Relaxed structures: P63/mmc Mg(0001) on I4/mcm Mo5Si3(101)

12 cells of Mg(0001) on 2 of Mo5Si3(101), with [1-210] along [010]; the film is strained by +2.2% and −0.7% in the plane and −0.2% along its normal. The learned potential PET-MAD placed the film on the substrate, for up to three pairs of terminations. DFT then relaxed up to 6 Å on each side of the interface, with the rest of the substrate held and the rest of the film rigid, and the same atoms of each slab alone.

The interface (Mg60Mo60Si36), relaxed in r2SCAN+rVV10:
156
Lattice="-6.4112 7.1904 0 -8.0644 -7.1904 0 0 0 38.4" pbc="T T F"
Mo -11.378 -0.784 7.159
Mo -4.14 -0.784 7.159
Si -7.24 -4.31 7.364
Si -10.778 -3.25 7.389
Si -6.414 2.881 7.364
Si -9.952 3.94 7.389
Mo -13.83 0.376 7.521
Mo -6.593 0.376 7.521
Mo -8.537 -2.062 7.612
Mo -7.71 5.128 7.612
Si -9.217 0.384 7.748
Si -1.979 0.384 7.748
Mo -11.35 1.823 7.901
Mo -4.112 1.823 7.901
Mo -5.861 -2.394 8.325
Mo -5.034 4.797 8.325
Mo -9.269 -4.695 8.925
Mo -8.443 2.496 8.925
Si -12.242 -0.183 9.48
Si -5.004 -0.183 9.48
Mo -10.216 -1.67 9.602
Mo -2.979 -1.67 9.602
Mo -7.559 -0.264 9.684
Mo -0.321 -0.264 9.684
Si -4.319 -3.845 9.756
Si -3.492 3.345 9.756
Mo -6.683 -4.996 9.908
Mo -5.856 2.194 9.908
Si -7.972 -2.834 10.093
Si -7.145 4.357 10.093
Mo -10.221 0.913 10.513
Mo -2.984 0.913 10.513
Mo -5.72 -2.192 11.142
Mo -4.893 4.998 11.142
Si -8.789 -5.666 11.544
Si -7.963 1.524 11.544
Mo -10.056 -3.507 11.794
Mo -9.229 3.683 11.794
Si -5.159 -4.601 11.93
Mo -8.378 -1.008 11.909
Mo -1.14 -1.008 11.909
Si -4.333 2.59 11.93
Mo -12.939 0.379 12.021
Mo -5.701 0.379 12.021
Si -10.935 -1.138 12.268
Si -3.697 -1.138 12.268
Mo -7.512 -3.808 12.662
Mo -6.686 3.382 12.662
Mo -10.068 1.04 13.332
Mo -2.83 1.04 13.332
Si -6.646 -1.631 13.727
Si -5.819 5.56 13.727
Mo -4.633 -3.137 13.968
Mo -3.803 4.051 13.976
Si -6.005 -5.346 14.084
Mo -9.21 -1.763 14.121
Mo -1.967 -1.75 14.09
Si -5.181 1.838 14.087
Mo -8.354 -6.425 14.18
Mo -7.524 0.751 14.194
Si -9.626 -4.279 14.498
Si -8.784 2.912 14.472
Mo -11.852 -0.569 14.816
Mo -4.622 -0.571 14.819
Mo -7.351 -3.66 15.518
Mo -6.511 3.535 15.5
Si -2.375 0.035 15.943
Si -9.61 0.01 15.959
Mo -10.859 2.198 16.094
Mo -3.655 2.207 16.118
Mo -2.801 -2.485 16.298
Si -13.242 1.094 16.26
Si -6.005 1.068 16.281
Mo -6.489 6.104 16.323
Mo -10.032 -2.506 16.372
Mo -7.319 -1.111 16.363
Si -5.315 -2.633 16.554
Si -4.485 4.565 16.579
Mo -9.123 -5.265 17.012
Mo -8.289 1.897 16.995
Mo -11.737 -0.413 17.62
Mo -4.488 -0.432 17.644
Si -7.498 4.07 18.006
Mo -6.25 -4.625 18.237
Si -8.387 -3.128 18.22
Mo -5.489 2.588 18.226
Mo -3.649 -3.148 18.529
Mo -9.087 -0.709 18.511
Mo -1.783 -0.743 18.477
Si -7.63 -6.683 18.599
Si -6.798 0.401 18.641
Si -10.31 1.52 18.615
Si -3.116 1.467 18.595
Mo -11.034 -3.18 18.659
Mo -6.155 -2.134 18.915
Mo -5.474 5.232 18.896
Mg -11.84 0.066 20.491
Mg -3.759 -0.958 20.618
Mg -7.838 4.092 20.682
Mg -7.58 -4.423 20.789
Mg -8.771 1.084 20.835
Mg -4.71 -3.899 20.953
Mg -9.651 -2.148 20.963
Mg -5.676 1.58 20.952
Mg -0.427 -0.353 21.083
Mg -2.466 2.094 21.069
Mg -4.551 4.331 21.236
Mg -6.875 -1.21 21.321
Mg -10.134 -0.28 23.438
Mg -8.901 -5.693 23.544
Mg -5.857 -5.143 23.483
Mg -1.907 -1.465 23.517
Mg -4.014 0.913 23.462
Mg -9.226 2.767 23.453
Mg -7.998 -2.727 23.6
Mg -4.956 -2.077 23.565
Mg -13.179 -0.9 23.565
Mg -7.111 0.438 23.64
Mg -6.171 3.363 23.573
Mg -11.055 -3.3 23.656
Mg -7.589 -4.442 26.128
Mg -4.505 -3.843 26.128
Mg -9.726 -2.045 26.128
Mg -6.642 -1.446 26.128
Mg -3.557 -0.847 26.128
Mg -0.473 -0.248 26.128
Mg -11.864 0.351 26.128
Mg -8.779 0.951 26.128
Mg -5.694 1.55 26.128
Mg -2.61 2.149 26.128
Mg -7.831 3.947 26.128
Mg -4.747 4.546 26.128
Mg -8.963 -5.67 28.715
Mg -5.878 -5.07 28.715
Mg -11.1 -3.273 28.715
Mg -8.015 -2.673 28.715
Mg -4.931 -2.074 28.715
Mg -1.846 -1.475 28.715
Mg -13.237 -0.876 28.715
Mg -10.152 -0.277 28.715
Mg -7.068 0.322 28.715
Mg -3.983 0.922 28.715
Mg -9.205 2.719 28.715
Mg -6.12 3.318 28.715
Mg -7.591 -4.444 31.323
Mg -4.507 -3.845 31.323
Mg -9.728 -2.047 31.323
Mg -6.644 -1.448 31.323
Mg -3.559 -0.849 31.323
Mg -0.474 -0.249 31.323
Mg -11.865 0.35 31.323
Mg -8.781 0.949 31.323
Mg -5.696 1.548 31.323
Mg -2.611 2.147 31.323
Mg -7.833 3.945 31.323
Mg -4.749 4.544 31.323

The strained slab of P63/mmc Mg(0001) alone (Mg60), relaxed in r2SCAN+rVV10:
60
Lattice="-6.4112 7.1904 0 -8.0644 -7.1904 0 0 0 24" pbc="T T F"
Mg -7.609 -4.449 6.809
Mg -4.523 -3.849 6.815
Mg -9.745 -2.049 6.809
Mg -6.66 -1.454 6.808
Mg -3.576 -0.852 6.813
Mg -0.491 -0.255 6.807
Mg -11.882 0.346 6.81
Mg -8.797 0.944 6.809
Mg -5.712 1.543 6.811
Mg -2.627 2.145 6.81
Mg -7.85 3.939 6.812
Mg -4.765 4.538 6.811
Mg -8.982 -5.679 9.415
Mg -5.899 -5.077 9.417
Mg -11.118 -3.279 9.417
Mg -8.038 -2.681 9.417
Mg -4.954 -2.083 9.417
Mg -1.867 -1.483 9.418
Mg -13.258 -0.883 9.416
Mg -10.173 -0.283 9.418
Mg -7.088 0.315 9.415
Mg -4.003 0.915 9.419
Mg -9.225 2.712 9.416
Mg -6.139 3.312 9.417
Mg -7.602 -4.446 11.998
Mg -4.517 -3.847 11.998
Mg -9.739 -2.049 11.998
Mg -6.654 -1.45 11.998
Mg -3.57 -0.85 11.998
Mg -0.485 -0.251 11.998
Mg -11.876 0.348 11.998
Mg -8.791 0.947 11.998
Mg -5.707 1.546 11.998
Mg -2.622 2.146 11.998
Mg -7.844 3.943 11.998
Mg -4.759 4.542 11.998
Mg -8.975 -5.673 14.585
Mg -5.891 -5.074 14.585
Mg -11.112 -3.276 14.585
Mg -8.028 -2.677 14.585
Mg -4.943 -2.078 14.585
Mg -1.859 -1.479 14.585
Mg -13.249 -0.879 14.585
Mg -10.165 -0.28 14.585
Mg -7.08 0.319 14.585
Mg -3.996 0.918 14.585
Mg -9.217 2.716 14.585
Mg -6.133 3.315 14.585
Mg -7.604 -4.447 17.192
Mg -4.519 -3.848 17.192
Mg -9.741 -2.05 17.192
Mg -6.656 -1.451 17.192
Mg -3.571 -0.852 17.192
Mg -0.487 -0.253 17.192
Mg -11.878 0.346 17.192
Mg -8.793 0.946 17.192
Mg -5.709 1.545 17.192
Mg -2.624 2.144 17.192
Mg -7.846 3.942 17.192
Mg -4.761 4.541 17.192

The interface (Mg60Mo60Si36), relaxed in r2SCAN+rVV10:
156
Lattice="-6.4112 7.1904 0 -8.0644 -7.1904 0 0 0 38.4" pbc="T T F"
Mo -9.366 -4.855 6.974
Mo -8.539 2.335 6.974
Mo -11.409 -0.698 7.5
Mo -4.171 -0.698 7.5
Si -7.02 -4.277 7.594
Si -6.194 2.914 7.594
Si -10.895 -3.138 7.801
Si -3.657 -3.138 7.801
Mo -13.845 0.463 7.918
Mo -6.607 0.463 7.918
Mo -8.521 -2.212 7.996
Mo -7.694 4.979 7.996
Si -9.177 0.199 8.146
Si -1.939 0.2 8.146
Mo -11.21 1.764 8.245
Mo -3.972 1.764 8.245
Mo -5.887 -2.353 8.774
Mo -5.06 4.838 8.774
Mo -9.232 -4.745 9.411
Mo -8.405 2.445 9.411
Si -12.215 -0.181 9.872
Si -4.977 -0.181 9.872
Mo -10.198 -1.698 10.012
Mo -2.96 -1.698 10.012
Mo -7.542 -0.26 10.105
Mo -0.305 -0.26 10.105
Si -10.739 3.326 10.154
Si -3.501 3.326 10.154
Mo -6.68 -5.005 10.29
Mo -5.853 2.185 10.29
Si -7.956 -2.831 10.527
Si -7.129 4.36 10.527
Mo -10.218 0.912 10.936
Mo -2.98 0.912 10.936
Mo -5.71 -2.196 11.575
Mo -4.883 4.995 11.575
Si -8.791 -5.686 11.993
Si -7.964 1.505 11.993
Mo -10.068 -3.515 12.211
Mo -9.241 3.676 12.211
Si -5.171 -4.611 12.325
Mo -8.377 -1.016 12.325
Mo -1.139 -1.016 12.325
Si -4.345 2.58 12.325
Mo -12.939 0.379 12.439
Mo -5.701 0.379 12.439
Si -10.935 -1.138 12.686
Si -3.697 -1.138 12.686
Mo -7.512 -3.808 13.08
Mo -6.686 3.382 13.08
Mo -10.068 1.04 13.75
Mo -2.83 1.04 13.75
Si -6.65 -1.628 14.138
Si -5.819 5.562 14.133
Mo -4.632 -3.136 14.413
Mo -3.804 4.048 14.409
Si -6.008 -5.348 14.499
Mo -9.213 -1.763 14.517
Si -5.178 1.84 14.492
Mo -8.38 5.433 14.516
Mo -8.349 -6.444 14.617
Mo -7.527 0.751 14.613
Si -9.595 -4.29 14.891
Si -8.77 2.909 14.874
Mo -11.867 -0.576 15.246
Mo -4.622 -0.574 15.252
Mo -7.321 -3.629 15.94
Mo -6.485 3.56 15.928
Si -9.624 0.017 16.34
Si -2.373 0.005 16.374
Mo -10.879 2.191 16.511
Mo -3.628 2.18 16.498
Mo -10.05 -2.524 16.724
Si -13.24 1.089 16.688
Si -6.012 1.098 16.668
Mo -9.21 4.664 16.731
Mo -7.314 -1.084 16.768
Mo -6.478 6.091 16.774
Si -5.347 -2.648 17.144
Si -4.501 4.55 17.149
Mo -9.115 -5.279 17.395
Mo -8.315 1.934 17.366
Mo -4.534 -0.416 18.026
Mo -11.735 -0.412 18.055
Si -8.255 -3.098 18.432
Si -7.345 4.02 18.463
Mo -5.337 2.459 18.618
Mo -6.26 -4.711 18.669
Mo -9.137 -0.723 18.826
Mo -10.881 -3.347 18.931
Mo -3.656 -3.172 18.939
Mo -1.837 -0.852 18.875
Si -14.074 0.337 18.965
Si -6.872 0.453 18.958
Si -2.978 1.352 19.024
Si -10.309 1.507 19.02
Mg -6.367 -1.953 19.882
Mg -5.261 4.996 20.087
Mg -8.255 -4.4 20.789
Mg -3.807 -0.805 20.974
Mg -12.202 0.494 20.958
Mg -8.145 4.149 21.125
Mg -10.191 -1.853 21.242
Mg -8.852 0.916 21.208
Mg -4.806 -3.974 21.309
Mg -5.983 1.559 21.29
Mg -0.923 -0.071 21.404
Mg -3.265 2.588 21.393
Mg -8.287 -2.488 23.635
Mg -5.27 -1.908 23.605
Mg -13.496 -0.751 23.639
Mg -9.287 -5.433 23.742
Mg -6.267 -4.928 23.729
Mg -10.469 -0.033 23.725
Mg -4.247 1.025 23.747
Mg -6.37 3.498 23.656
Mg -2.161 -1.364 23.81
Mg -7.353 0.463 23.817
Mg -9.448 2.859 23.753
Mg -11.401 -3.035 23.867
Mg -7.889 -4.278 26.324
Mg -4.804 -3.678 26.324
Mg -10.026 -1.881 26.324
Mg -6.941 -1.282 26.324
Mg -3.857 -0.682 26.324
Mg -0.772 -0.083 26.324
Mg -12.163 0.516 26.324
Mg -9.079 1.115 26.324
Mg -5.994 1.714 26.324
Mg -2.909 2.314 26.324
Mg -8.131 4.111 26.324
Mg -5.046 4.71 26.324
Mg -9.263 -5.505 28.911
Mg -6.178 -4.906 28.911
Mg -11.4 -3.108 28.911
Mg -8.315 -2.509 28.911
Mg -5.231 -1.91 28.911
Mg -2.146 -1.31 28.911
Mg -13.537 -0.711 28.911
Mg -10.452 -0.112 28.911
Mg -7.367 0.487 28.911
Mg -4.283 1.086 28.911
Mg -9.505 2.884 28.911
Mg -6.42 3.483 28.911
Mg -7.891 -4.279 31.519
Mg -4.806 -3.68 31.519
Mg -10.028 -1.882 31.519
Mg -6.943 -1.283 31.519
Mg -3.859 -0.684 31.519
Mg -0.774 -0.085 31.519
Mg -12.165 0.514 31.519
Mg -9.08 1.114 31.519
Mg -5.996 1.713 31.519
Mg -2.911 2.312 31.519
Mg -8.133 4.11 31.519
Mg -5.048 4.709 31.519

The interface (Mg60Mo60Si36), relaxed in r2SCAN+rVV10:
156
Lattice="-6.4112 7.1904 0 -8.0644 -7.1904 0 0 0 38.4" pbc="T T F"
Si -7.277 -4.262 7.124
Si -6.451 2.928 7.124
Si -10.8 -3.139 7.255
Si -3.562 -3.139 7.255
Mo -8.509 -2.047 7.425
Mo -13.956 0.455 7.36
Mo -6.718 0.455 7.36
Mo -7.682 5.144 7.425
Si -9.389 0.335 7.647
Si -2.151 0.335 7.647
Mo -11.423 1.905 7.653
Mo -4.186 1.905 7.653
Mo -5.879 -2.402 8.169
Mo -5.052 4.788 8.169
Mo -9.278 -4.715 8.697
Mo -8.451 2.475 8.697
Si -12.231 -0.192 9.102
Si -4.993 -0.192 9.102
Mo -10.207 -1.688 9.4
Mo -2.969 -1.688 9.4
Mo -7.564 -0.228 9.482
Mo -0.326 -0.228 9.482
Si -10.721 3.337 9.522
Si -3.483 3.337 9.522
Mo -6.684 -4.981 9.668
Mo -5.857 2.209 9.668
Si -7.97 -2.841 9.852
Si -7.143 4.35 9.852
Mo -10.241 0.894 10.243
Mo -3.003 0.894 10.243
Mo -5.722 -2.198 10.904
Mo -4.895 4.992 10.904
Si -8.81 -5.668 11.332
Si -7.984 1.523 11.332
Mo -10.062 -3.51 11.56
Mo -9.236 3.68 11.56
Mo -8.38 -1.016 11.68
Mo -1.143 -1.016 11.68
Si -11.574 2.582 11.689
Si -4.336 2.582 11.689
Mo -12.946 0.371 11.772
Mo -5.708 0.371 11.772
Si -10.935 -1.138 12.031
Si -3.697 -1.138 12.031
Mo -7.512 -3.808 12.426
Mo -6.686 3.382 12.426
Mo -10.068 1.04 13.095
Mo -2.83 1.04 13.095
Si -6.646 -1.631 13.49
Si -5.819 5.56 13.49
Mo -4.641 -3.147 13.737
Mo -3.815 4.043 13.737
Si -5.998 -5.348 13.851
Mo -9.203 -1.753 13.851
Mo -1.966 -1.753 13.851
Si -5.171 1.843 13.851
Mo -8.332 -6.443 13.968
Mo -7.512 0.757 13.954
Si -9.611 -4.265 14.194
Si -8.795 2.929 14.213
Mo -11.866 -0.573 14.591
Mo -4.622 -0.572 14.579
Mo -7.356 -3.672 15.28
Mo -6.521 3.525 15.277
Si -9.635 0.011 15.691
Si -2.385 0.002 15.681
Mo -10.895 2.196 15.902
Mo -3.63 2.205 15.87
Si -5.987 1.101 16.029
Mo -10.065 -2.503 16.07
Mo -2.833 -2.511 16.095
Mo -7.345 -1.056 16.119
Si -13.217 1.085 16.067
Mo -6.517 6.11 16.132
Si -5.347 -2.622 16.361
Si -4.513 4.577 16.376
Mo -9.146 -5.302 16.685
Mo -8.328 1.913 16.699
Mo -11.687 -0.454 17.434
Mo -4.447 -0.429 17.369
Si -8.377 -3.029 17.811
Si -7.561 4.164 17.877
Mo -5.495 2.615 18.001
Mo -6.399 -4.592 18.092
Mo -9.007 -0.603 18.289
Mo -1.833 -0.635 18.311
Mo -10.868 -3.232 18.356
Mo -3.733 -3.245 18.39
Si -13.94 0.25 18.373
Si -6.636 0.372 18.364
Si -3.227 1.49 18.422
Si -10.542 1.477 18.52
Mo -6.3 -2.04 18.706
Mo -5.378 4.993 18.812
Mo -9.008 -5.141 19.201
Mo -8.219 2.048 19.186
Mg -4.317 -0.48 20.247
Mg -11.002 -1.058 20.378
Mg -8.555 -2.837 20.645
Mg -8.417 4.611 20.645
Mg -13.006 1.304 20.803
Mg -7.462 -0.258 20.953
Mg -6.162 2.533 21.004
Mg -3.281 3.02 20.966
Mg -5.417 -3.113 21.061
Mg -1.53 0.27 21.223
Mg -9.896 1.801 21.311
Mg -5.612 5.49 21.485
Mg -8.105 -5.162 23.372
Mg -3.866 -1.646 23.402
Mg -10.17 -2.751 23.501
Mg -8.158 3.128 23.507
Mg -7.063 -2.207 23.553
Mg -12.193 -0.312 23.55
Mg -6.033 0.705 23.551
Mg -3.053 1.354 23.607
Mg -9.127 0.123 23.659
Mg -11.387 2.62 23.688
Mg -5.079 3.696 23.711
Mg -7.279 6.131 23.769
Mg -8.407 -3.459 26.176
Mg -5.323 -2.86 26.176
Mg -10.545 -1.062 26.176
Mg -7.46 -0.463 26.176
Mg -4.375 0.136 26.176
Mg -1.291 0.736 26.176
Mg -12.682 1.335 26.176
Mg -9.597 1.934 26.176
Mg -6.512 2.533 26.176
Mg -3.428 3.132 26.176
Mg -8.649 4.93 26.176
Mg -5.565 5.529 26.176
Mg -7.979 -5.231 28.764
Mg -10.116 -2.834 28.764
Mg -7.031 -2.235 28.764
Mg -3.947 -1.635 28.764
Mg -12.253 -0.437 28.764
Mg -9.168 0.162 28.764
Mg -6.084 0.762 28.764
Mg -2.999 1.361 28.764
Mg -11.305 2.559 28.764
Mg -8.221 3.158 28.764
Mg -5.136 3.758 28.764
Mg -7.273 6.154 28.764
Mg -8.406 -3.457 31.371
Mg -5.321 -2.858 31.371
Mg -10.543 -1.06 31.371
Mg -7.458 -0.461 31.371
Mg -4.373 0.138 31.371
Mg -1.289 0.737 31.371
Mg -12.68 1.336 31.371
Mg -9.595 1.936 31.371
Mg -6.511 2.535 31.371
Mg -3.426 3.134 31.371
Mg -8.648 4.932 31.371
Mg -5.563 5.531 31.371
